Relaxed structures from a DFT study of Ru(CH3C(O)CHC(CH2)O)(acac)(CO)2 adsorbed on Ru(0001) precovered with 15.7 Si per nm²

They can include metastable forms and reference structures, such as a clean host or a free molecule. Learned potentials proposed many of the starting structures, and made any amorphous part.

A slab (C12H13O6Ru101Si25), relaxed in rev-vdW-DF2 with the first 50 atoms held:
157
Lattice="13.5531 0 0 -6.7765 11.7373 0 0 0 27.5" pbc="T T F"
Ru 0 1.565 6
Ru 2.711 1.565 6
Ru 5.421 1.565 6
Ru 8.132 1.565 6
Ru 10.842 1.565 6
Ru -1.355 3.912 6
Ru 1.355 3.912 6
Ru 4.066 3.912 6
Ru 6.777 3.912 6
Ru 9.487 3.912 6
Ru -2.711 6.26 6
Ru 0 6.26 6
Ru 2.711 6.26 6
Ru 5.421 6.26 6
Ru 8.132 6.26 6
Ru -4.066 8.607 6
Ru -1.355 8.607 6
Ru 1.355 8.607 6
Ru 4.066 8.607 6
Ru 6.776 8.607 6
Ru -5.421 10.955 6
Ru -2.711 10.955 6
Ru 0 10.955 6
Ru 2.711 10.955 6
Ru 5.421 10.955 6
Ru 1.355 0.782 8.138
Ru 4.066 0.782 8.138
Ru 6.777 0.782 8.138
Ru 9.487 0.782 8.138
Ru 12.198 0.782 8.138
Ru 0 3.13 8.138
Ru 2.711 3.13 8.138
Ru 5.421 3.13 8.138
Ru 8.132 3.13 8.138
Ru 10.843 3.13 8.138
Ru -1.355 5.477 8.138
Ru 1.355 5.477 8.138
Ru 4.066 5.477 8.138
Ru 6.777 5.477 8.138
Ru 9.487 5.477 8.138
Ru -2.711 7.825 8.138
Ru 0 7.825 8.138
Ru 2.711 7.825 8.138
Ru 5.421 7.825 8.138
Ru 8.132 7.825 8.138
Ru -4.066 10.172 8.138
Ru -1.355 10.172 8.138
Ru 1.355 10.172 8.138
Ru 4.066 10.172 8.138
Ru 6.777 10.172 8.138
Ru 0.003 1.548 10.241
Ru 10.847 1.572 10.247
Ru -1.361 3.912 10.242
Ru 1.344 3.923 10.224
Ru 2.724 6.247 10.247
Ru 8.137 6.248 10.242
Ru 0.006 6.276 10.248
Ru 5.415 6.275 10.248
Ru -4.06 8.602 10.207
Ru 1.339 8.598 10.24
Ru 4.088 8.605 10.236
Ru 6.774 8.602 10.233
Ru -5.422 10.963 10.225
Ru 2.711 10.957 10.21
Ru 5.422 10.96 10.224
Ru 2.723 1.545 10.254
Ru 5.423 1.55 10.281
Ru 8.12 1.567 10.274
Ru 4.087 3.91 10.254
Ru 6.776 3.911 10.27
Ru 9.487 3.91 10.282
Ru -2.727 6.258 10.256
Ru -1.353 8.611 10.269
Ru -2.704 10.965 10.256
Ru -0.005 10.96 10.257
Ru 2.685 3.14 12.325
Ru 8.159 7.852 12.323
Ru -4.09 10.146 12.314
Ru 1.426 10.142 12.346
Ru 4.058 10.175 12.307
Ru 9.552 0.731 12.37
Ru 12.219 0.784 12.434
Ru 0.031 3.127 12.355
Ru -1.355 5.506 12.386
Ru 1.372 5.469 12.433
Ru 6.76 5.532 12.399
Ru -2.731 7.847 12.38
Ru 0.002 7.826 12.432
Ru 2.728 7.807 12.357
Ru 6.775 10.183 12.39
Ru 1.349 0.78 12.454
Ru 5.392 3.143 12.496
Ru 8.136 3.149 12.503
Ru 10.875 3.109 12.461
Ru 4.071 5.474 12.458
Ru 9.506 5.46 12.533
Ru 5.434 7.873 12.504
Ru -1.343 10.149 12.469
Ru 4.008 0.72 12.562
Ru 6.796 0.731 12.574
Si 5.36 1.548 14.235
Si 8.296 1.485 14.169
Si -1.269 3.943 14.293
Si 6.728 4.09 14.266
Si -0.022 6.162 14.305
Si 8.161 6.403 14.258
Si 1.513 8.612 14.289
Si 7.013 8.674 14.335
Si 0.241 10.799 14.281
Si 5.302 10.906 14.343
Si 10.879 1.421 14.362
Si 2.615 1.706 14.386
Si 9.594 3.797 14.409
Si 1.259 3.924 14.448
Si 3.885 3.881 14.374
Si 2.732 6.185 14.438
Si -2.759 6.358 14.397
Si 5.194 6.519 14.449
Si -1.582 8.691 14.396
Si 3.984 8.78 14.376
Si -2.996 10.7 14.391
Si -5.488 10.894 14.409
Si 0.078 1.52 14.478
O 8.122 1.112 15.81
O 5.435 1.715 15.889
Si -0.011 7.792 16.037
Si 6.747 5.769 16.098
C 0.767 11.487 16.111
H 2.773 10.627 16.198
Ru 9.962 2.277 16.47
C 1.858 10.699 16.803
C 5.389 0.783 16.896
C 11.352 3.365 17
H 1.514 9.682 17.04
C -0.414 11.604 17.01
H -3.812 8.336 17.13
O 7.402 7.042 17.189
H 3.29 0.888 17.285
H 6.027 3.657 17.381
O -1.395 4 17.541
C 10.785 0.97 17.582
C 6.57 4.581 17.6
O 8.411 3.108 17.748
C 4.245 0.974 17.831
C 8.532 6.726 17.818
H -0.471 10.888 17.833
H 2.089 11.196 17.758
C 8.018 4.311 17.851
C 8.892 5.421 18.096
C -4.132 7.893 18.09
O 11.465 0.26 18.189
H 4.274 1.986 18.267
H 6.101 5.176 18.399
H 9.895 5.219 18.471
H 4.27 0.234 18.64
H -4.698 8.672 18.624
H -3.245 7.608 18.669

A slab (C12H13O6Ru101Si25), relaxed in rev-vdW-DF2 with the first 50 atoms held:
157
Lattice="13.5531 0 0 -6.7765 11.7373 0 0 0 27.5" pbc="T T F"
Ru 0 1.565 6
Ru 2.711 1.565 6
Ru 5.421 1.565 6
Ru 8.132 1.565 6
Ru 10.842 1.565 6
Ru -1.355 3.912 6
Ru 1.355 3.912 6
Ru 4.066 3.912 6
Ru 6.777 3.912 6
Ru 9.487 3.912 6
Ru -2.711 6.26 6
Ru 0 6.26 6
Ru 2.711 6.26 6
Ru 5.421 6.26 6
Ru 8.132 6.26 6
Ru -4.066 8.607 6
Ru -1.355 8.607 6
Ru 1.355 8.607 6
Ru 4.066 8.607 6
Ru 6.776 8.607 6
Ru -5.421 10.955 6
Ru -2.711 10.955 6
Ru 0 10.955 6
Ru 2.711 10.955 6
Ru 5.421 10.955 6
Ru 1.355 0.782 8.138
Ru 4.066 0.782 8.138
Ru 6.777 0.782 8.138
Ru 9.487 0.782 8.138
Ru 12.198 0.782 8.138
Ru 0 3.13 8.138
Ru 2.711 3.13 8.138
Ru 5.421 3.13 8.138
Ru 8.132 3.13 8.138
Ru 10.843 3.13 8.138
Ru -1.355 5.477 8.138
Ru 1.355 5.477 8.138
Ru 4.066 5.477 8.138
Ru 6.777 5.477 8.138
Ru 9.487 5.477 8.138
Ru -2.711 7.825 8.138
Ru 0 7.825 8.138
Ru 2.711 7.825 8.138
Ru 5.421 7.825 8.138
Ru 8.132 7.825 8.138
Ru -4.066 10.172 8.138
Ru -1.355 10.172 8.138
Ru 1.355 10.172 8.138
Ru 4.066 10.172 8.138
Ru 6.777 10.172 8.138
Ru 1.367 3.913 10.238
Ru 4.075 3.907 10.246
Ru 2.705 6.249 10.237
Ru -2.719 6.265 10.237
Ru 0.01 6.263 10.236
Ru -4.071 8.623 10.229
Ru -1.346 8.623 10.241
Ru 1.343 8.588 10.208
Ru 4.075 8.584 10.226
Ru -0.026 10.944 10.238
Ru 2.713 10.964 10.191
Ru -0.01 1.54 10.264
Ru 2.72 1.553 10.266
Ru 5.415 1.559 10.258
Ru 8.143 1.567 10.259
Ru 10.843 1.575 10.276
Ru -1.381 3.916 10.251
Ru 6.77 3.913 10.274
Ru 9.514 3.902 10.264
Ru 5.439 6.263 10.258
Ru 8.12 6.25 10.263
Ru 6.777 8.622 10.253
Ru -5.435 10.973 10.274
Ru -2.702 10.956 10.263
Ru 5.442 10.951 10.251
Ru -0.007 3.188 12.323
Ru -2.734 7.826 12.326
Ru 8.164 7.814 12.35
Ru 3.982 10.129 12.267
Ru 1.38 10.161 12.284
Ru 9.463 0.734 12.394
Ru 6.811 0.777 12.391
Ru 2.715 3.149 12.388
Ru 8.165 3.116 12.404
Ru -1.383 5.507 12.37
Ru 4.077 5.503 12.407
Ru 9.49 5.478 12.417
Ru 0.008 7.818 12.4
Ru 2.7 7.808 12.39
Ru 5.406 7.828 12.434
Ru -4.049 10.11 12.356
Ru 1.346 0.788 12.543
Ru 4.106 0.76 12.536
Ru 12.148 0.781 12.513
Ru 5.446 3.138 12.536
Ru 1.362 5.477 12.513
Ru 6.805 5.486 12.462
Ru 6.784 10.127 12.62
Ru -1.32 10.157 12.602
Ru 10.887 3.159 12.684
Si 5.1 10.812 14.128
Si 2.743 1.648 14.213
Si -0.088 1.772 14.181
Si 5.59 1.533 14.336
Si 1.248 3.901 14.328
Si 4.032 4.02 14.271
Si -0.003 6.241 14.308
Si 5.336 6.387 14.343
Si -1.414 8.487 14.284
Si 6.824 8.497 14.334
Si 1.408 8.726 14.286
Si -2.787 10.842 14.312
Si -5.309 10.899 14.252
Si 0.37 10.971 14.307
Si 8.167 1.535 14.432
Si 10.656 1.462 14.39
Si 6.881 3.769 14.369
Si 8.237 6.435 14.379
Si -2.959 6.495 14.415
Si 3.872 8.585 14.376
Si 9.467 3.915 14.469
Si 2.773 6.213 14.46
Si -1.602 4.421 14.611
O -0.551 1.696 15.784
O 3.274 1.699 15.814
O -5.863 11.114 15.885
C 11.78 1.005 16.068
C 4.614 1.141 16.05
Si 6.782 5.457 16.058
Si 0.054 7.837 16.112
C 5.258 11.22 16.059
C -2.339 11.358 16.148
Ru 2.649 4.543 16.227
C 6.611 9.089 16.334
C 6.536 10.528 16.256
H -1.348 10.88 16.302
H -3.629 8.872 16.455
H 4.437 10.676 16.547
H 5.736 8.573 16.748
H 7.549 8.736 16.78
H 5.312 2.886 17.122
C 5.222 1.799 17.273
H 11.047 2.6 17.319
C 1.086 4.708 17.324
C -3.241 10.854 17.273
H 6.231 1.391 17.444
C 11.214 1.515 17.378
C 3.713 5.58 17.422
C -3.33 9.349 17.405
H 10.254 1.025 17.598
H -2.338 8.934 17.654
O 0.118 4.753 17.953
O 4.209 6.365 18.117
O -3.807 11.599 18.051
H 11.92 1.31 18.199
H 4.595 1.609 18.154
H -4.039 9.089 18.201

A slab (C12H13O6Ru101Si25), relaxed in rev-vdW-DF2 with the first 50 atoms held:
157
Lattice="13.5531 0 0 -6.7765 11.7373 0 0 0 27.5" pbc="T T F"
Ru 0 1.565 6
Ru 2.711 1.565 6
Ru 5.421 1.565 6
Ru 8.132 1.565 6
Ru 10.842 1.565 6
Ru -1.355 3.912 6
Ru 1.355 3.912 6
Ru 4.066 3.912 6
Ru 6.777 3.912 6
Ru 9.487 3.912 6
Ru -2.711 6.26 6
Ru 0 6.26 6
Ru 2.711 6.26 6
Ru 5.421 6.26 6
Ru 8.132 6.26 6
Ru -4.066 8.607 6
Ru -1.355 8.607 6
Ru 1.355 8.607 6
Ru 4.066 8.607 6
Ru 6.776 8.607 6
Ru -5.421 10.955 6
Ru -2.711 10.955 6
Ru 0 10.955 6
Ru 2.711 10.955 6
Ru 5.421 10.955 6
Ru 1.355 0.782 8.138
Ru 4.066 0.782 8.138
Ru 6.777 0.782 8.138
Ru 9.487 0.782 8.138
Ru 12.198 0.782 8.138
Ru 0 3.13 8.138
Ru 2.711 3.13 8.138
Ru 5.421 3.13 8.138
Ru 8.132 3.13 8.138
Ru 10.843 3.13 8.138
Ru -1.355 5.477 8.138
Ru 1.355 5.477 8.138
Ru 4.066 5.477 8.138
Ru 6.777 5.477 8.138
Ru 9.487 5.477 8.138
Ru -2.711 7.825 8.138
Ru 0 7.825 8.138
Ru 2.711 7.825 8.138
Ru 5.421 7.825 8.138
Ru 8.132 7.825 8.138
Ru -4.066 10.172 8.138
Ru -1.355 10.172 8.138
Ru 1.355 10.172 8.138
Ru 4.066 10.172 8.138
Ru 6.777 10.172 8.138
Ru 0.012 1.567 10.241
Ru 5.406 1.557 10.229
Ru 6.803 3.918 10.246
Ru -2.707 6.26 10.237
Ru 8.112 6.252 10.241
Ru -4.071 8.608 10.208
Ru -1.349 8.607 10.245
Ru 1.35 8.573 10.232
Ru 6.755 8.602 10.244
Ru 5.411 10.942 10.235
Ru -5.421 10.954 10.232
Ru -0.01 10.961 10.204
Ru 2.724 10.958 10.21
Ru 2.724 1.567 10.261
Ru 8.166 1.58 10.265
Ru 10.836 1.561 10.257
Ru -1.357 3.906 10.274
Ru 1.359 3.919 10.274
Ru 4.053 3.921 10.26
Ru 9.486 3.905 10.251
Ru 0.004 6.26 10.277
Ru 2.717 6.266 10.291
Ru 5.416 6.265 10.305
Ru 4.081 8.577 10.26
Ru -2.718 10.97 10.251
Ru 1.353 10.214 12.245
Ru 6.783 0.756 12.323
Ru 5.48 3.106 12.3
Ru -2.762 7.843 12.33
Ru 8.158 7.86 12.303
Ru -4.078 10.154 12.34
Ru -1.353 10.198 12.334
Ru 4.056 10.19 12.323
Ru 1.367 0.756 12.374
Ru 12.22 0.773 12.392
Ru 0 3.103 12.45
Ru 10.851 3.102 12.429
Ru 6.834 5.439 12.394
Ru -1.412 5.464 12.416
Ru 9.466 5.487 12.415
Ru 6.766 10.191 12.395
Ru 9.489 0.757 12.451
Ru 2.703 3.113 12.464
Ru 1.288 5.432 12.524
Ru -0.053 7.853 12.494
Ru 2.703 7.906 12.517
Ru 4.123 0.738 12.567
Ru 8.139 3.093 12.571
Ru 4.127 5.439 12.59
Ru 5.478 7.832 12.652
Si 2.648 6.276 14.147
Si 4.212 3.698 14.231
Si 1.297 8.899 14.221
Si 2.699 1.549 14.345
Si -0.172 6.161 14.322
Si 8.334 6.587 14.338
Si 4.061 8.725 14.346
Si 7.045 8.732 14.347
Si -1.658 8.771 14.271
Si 1.018 11.379 14.312
Si 0.169 1.402 14.446
Si -1.427 3.867 14.427
Si 9.502 4.095 14.432
Si 5.556 6.148 14.367
Si -2.809 6.434 14.357
Si -2.938 10.787 14.439
Si -5.45 10.898 14.418
Si 5.22 10.907 14.361
Si 11.172 1.49 14.473
Si 6.62 2.872 14.479
Si 1.258 3.808 14.473
Si 5.646 0.666 14.563
Si 8.829 1.736 14.672
Si 7.344 4.83 15.622
O 2.772 6.622 15.789
Si -0.098 7.975 15.809
C 3.839 7.641 16.066
C 3.824 3.555 16.188
C 5.136 6.883 16.172
H 5.975 7.61 16.246
Ru 2.132 4.545 16.573
O 4.549 2.977 16.963
H 2.513 9.021 17.097
C 1.622 2.944 17.276
C 5.314 5.906 17.293
C 3.434 8.449 17.282
C 6.719 5.34 17.387
O 0.539 5.852 17.422
O -0.208 8.513 17.424
H 4.237 9.166 17.515
H -1.027 3.683 17.554
H 7.409 6.13 17.735
O 1.366 1.919 17.763
O 4.401 5.561 18.041
H 6.737 4.495 18.088
C -0.49 5.66 18.137
H 3.278 7.789 18.148
H -2.437 9.72 18.221
C -1.083 8.085 18.345
C -0.928 4.268 18.483
C -1.268 6.758 18.64
H -1.884 4.259 19.018
C -1.847 9.19 18.988
H -0.165 3.772 19.102
H -2.06 6.518 19.348
H -1.146 9.928 19.406
H -2.513 8.826 19.778

A slab (Ru100Si25), relaxed in rev-vdW-DF2 with the first 50 atoms held:
125
Lattice="13.5531 0 0 -6.7765 11.7373 0 0 0 27.5" pbc="T T F"
Ru 0 1.565 6
Ru 2.711 1.565 6
Ru 5.421 1.565 6
Ru 8.132 1.565 6
Ru 10.842 1.565 6
Ru -1.355 3.912 6
Ru 1.355 3.912 6
Ru 4.066 3.912 6
Ru 6.777 3.912 6
Ru 9.487 3.912 6
Ru -2.711 6.26 6
Ru 0 6.26 6
Ru 2.711 6.26 6
Ru 5.421 6.26 6
Ru 8.132 6.26 6
Ru -4.066 8.607 6
Ru -1.355 8.607 6
Ru 1.355 8.607 6
Ru 4.066 8.607 6
Ru 6.776 8.607 6
Ru -5.421 10.955 6
Ru -2.711 10.955 6
Ru 0 10.955 6
Ru 2.711 10.955 6
Ru 5.421 10.955 6
Ru 1.355 0.782 8.138
Ru 4.066 0.782 8.138
Ru 6.777 0.782 8.138
Ru 9.487 0.782 8.138
Ru 12.198 0.782 8.138
Ru 0 3.13 8.138
Ru 2.711 3.13 8.138
Ru 5.421 3.13 8.138
Ru 8.132 3.13 8.138
Ru 10.843 3.13 8.138
Ru -1.355 5.477 8.138
Ru 1.355 5.477 8.138
Ru 4.066 5.477 8.138
Ru 6.777 5.477 8.138
Ru 9.487 5.477 8.138
Ru -2.711 7.825 8.138
Ru 0 7.825 8.138
Ru 2.711 7.825 8.138
Ru 5.421 7.825 8.138
Ru 8.132 7.825 8.138
Ru -4.066 10.172 8.138
Ru -1.355 10.172 8.138
Ru 1.355 10.172 8.138
Ru 4.066 10.172 8.138
Ru 6.777 10.172 8.138
Ru 0.013 1.561 10.238
Ru 2.716 1.551 10.247
Ru 5.407 1.563 10.245
Ru 8.137 1.579 10.231
Ru 10.839 1.57 10.224
Ru 1.348 3.923 10.24
Ru 4.073 3.911 10.238
Ru 9.49 3.91 10.241
Ru -2.706 6.259 10.24
Ru 2.713 6.259 10.244
Ru -4.065 8.604 10.206
Ru 6.765 8.601 10.245
Ru -0.005 10.946 10.229
Ru 2.71 10.949 10.204
Ru -5.424 10.961 10.238
Ru -2.708 10.956 10.249
Ru 5.423 10.952 10.226
Ru -1.361 3.914 10.257
Ru 6.784 3.927 10.283
Ru 8.101 6.244 10.26
Ru -0.004 6.276 10.29
Ru 5.443 6.262 10.287
Ru -1.329 8.596 10.271
Ru 1.329 8.596 10.263
Ru 4.087 8.604 10.252
Ru 6.784 0.778 12.35
Ru 9.492 0.756 12.324
Ru -2.734 7.846 12.334
Ru 8.156 7.847 12.327
Ru -4.075 10.147 12.325
Ru 4.056 10.201 12.334
Ru 12.21 0.787 12.364
Ru 0.008 3.115 12.4
Ru 2.708 3.125 12.366
Ru 5.416 3.105 12.423
Ru 10.86 3.098 12.434
Ru 1.367 5.469 12.443
Ru 4.068 5.46 12.397
Ru 9.486 5.474 12.377
Ru 2.727 7.824 12.366
Ru -1.33 10.188 12.41
Ru 1.389 10.2 12.352
Ru 6.77 10.189 12.406
Ru 1.362 0.776 12.451
Ru 4.066 0.753 12.5
Ru 8.161 3.106 12.456
Ru -1.39 5.466 12.458
Ru 5.426 7.874 12.547
Ru 6.786 5.46 12.611
Ru 0.01 7.831 12.619
Si 8.328 6.508 14.334
Si -1.67 8.731 14.347
Si 1.668 8.851 14.329
Si 0.14 11.018 14.348
Si 8.243 1.394 14.365
Si 10.75 1.385 14.359
Si 0.042 1.501 14.447
Si 2.711 1.614 14.427
Si 6.78 3.473 14.399
Si 1.378 3.868 14.411
Si 4.002 3.853 14.365
Si 9.588 3.952 14.365
Si -0.075 5.926 14.394
Si 2.715 6.276 14.365
Si -2.806 6.42 14.351
Si 5.176 6.384 14.389
Si 7.01 8.677 14.36
Si 4.086 8.854 14.417
Si -2.899 10.808 14.391
Si -5.416 10.886 14.387
Si 5.318 11.04 14.377
Si 5.402 1.372 14.457
Si -1.363 3.697 14.46
Si 6.811 5.389 15.82
Si 0.05 7.86 15.78
